Relaxed structures: I4/mmm In(110) on P4/nmm BiOF(001)

5 cells of In(110) on 4 of BiOF(001), with [1-13] along [100]; the film is strained by +0.9% and −0.1% in the plane and −0.5% along its normal. The learned potential PET-MAD placed the film on the substrate, for up to three pairs of terminations. DFT then relaxed up to 6 Å on each side of the interface, with the rest of the substrate held and the rest of the film rigid, and the same atoms of each slab alone.

The interface (Bi24F24In25O24), relaxed in r2SCAN+rVV10:
97
Lattice="7.4578 0 0 0 7.4578 0 0 0 43.2" pbc="T T F"
F 2.001 0.173 7.285
F 5.73 0.173 7.285
F 2.001 3.902 7.285
F 5.73 3.902 7.285
Bi 3.627 1.746 8.109
Bi 7.356 1.746 8.109
Bi 3.627 5.475 8.109
Bi 7.356 5.475 8.109
O 1.844 1.847 9.417
O 5.573 1.847 9.417
O 3.713 3.707 9.416
O 7.442 3.707 9.416
O 1.844 5.576 9.417
O 5.573 5.576 9.417
O 3.713 7.436 9.416
O 7.442 7.436 9.416
Bi 1.819 3.669 10.705
Bi 5.548 3.669 10.705
Bi 1.819 7.398 10.705
Bi 5.548 7.398 10.705
F 0.049 1.938 11.578
F 3.778 1.938 11.578
F 0.049 5.666 11.578
F 3.778 5.666 11.578
F 1.864 0 13.459
F 5.593 0 13.459
F 1.864 3.729 13.459
F 5.593 3.729 13.459
Bi 0 1.864 14.308
Bi 3.729 1.864 14.308
Bi 0 5.593 14.308
Bi 3.729 5.593 14.308
O 0 0 15.606
O 3.729 0 15.606
O 1.864 1.864 15.606
O 5.593 1.864 15.606
O 0 3.729 15.606
O 3.729 3.729 15.606
O 1.864 5.593 15.606
O 5.593 5.593 15.606
Bi 1.864 0 16.903
Bi 5.593 0 16.903
Bi 1.864 3.729 16.903
Bi 5.593 3.729 16.903
F 0 1.864 17.753
F 3.729 1.864 17.753
F 0 5.593 17.753
F 3.729 5.593 17.753
F 1.842 3.603 19.645
F 5.603 7.337 19.649
F 1.851 0.14 19.65
F 5.609 3.864 19.652
Bi 0.054 1.873 20.49
Bi 3.678 1.869 20.516
Bi 3.78 5.605 20.519
Bi 7.402 5.602 20.492
O 3.724 0.009 21.808
O 7.454 0.01 21.784
O 1.863 1.879 21.824
O 5.59 1.882 21.756
O 0.004 3.739 21.797
O 3.729 3.736 21.816
O 1.864 5.591 21.763
O 5.593 5.598 21.823
Bi 5.614 0.083 23.097
Bi 5.614 3.676 23.085
Bi 1.848 3.792 23.083
Bi 1.834 7.395 23.096
F 7.221 1.829 23.845
F 0.225 5.656 23.84
F 3.981 1.881 23.945
F 3.474 5.602 23.959
In 4.307 2.381 26.469
In 3.023 5.433 26.48
In 1.375 0.95 26.592
In 7.348 3.993 26.566
In 5.895 6.946 26.698
In 3.627 0.245 29.017
In 6.635 1.763 28.985
In 2.141 3.189 28.967
In 5.139 4.721 29.036
In 0.675 6.183 28.989
In 1.406 1.002 31.414
In 4.389 2.494 31.414
In 7.372 3.985 31.414
In 2.898 5.477 31.414
In 5.881 6.968 31.414
In 3.644 0.251 33.736
In 6.628 1.743 33.736
In 2.153 3.234 33.736
In 5.136 4.726 33.736
In 0.661 6.217 33.736
In 1.407 1.001 36.06
In 4.39 2.493 36.06
In 7.373 3.984 36.06
In 2.899 5.476 36.06
In 5.882 6.967 36.06

The strained slab of I4/mmm In(110) alone (In25), relaxed in r2SCAN+rVV10:
25
Lattice="7.4578 0 0 0 7.4578 0 0 0 22.4" pbc="T T F"
In 1.398 1.005 6.426
In 4.385 2.486 6.419
In 7.37 3.985 6.413
In 2.886 5.474 6.417
In 5.87 6.966 6.409
In 3.634 0.257 8.824
In 6.616 1.752 8.823
In 2.144 3.245 8.826
In 5.126 4.735 8.816
In 0.645 6.226 8.822
In 1.395 1.023 11.209
In 4.378 2.515 11.209
In 7.361 4.006 11.209
In 2.886 5.498 11.209
In 5.869 6.989 11.209
In 3.633 0.272 13.531
In 6.616 1.763 13.531
In 2.141 3.255 13.531
In 5.125 4.747 13.531
In 0.65 6.238 13.531
In 1.396 1.022 15.855
In 4.379 2.513 15.855
In 7.362 4.005 15.855
In 2.887 5.496 15.855
In 5.87 6.988 15.855
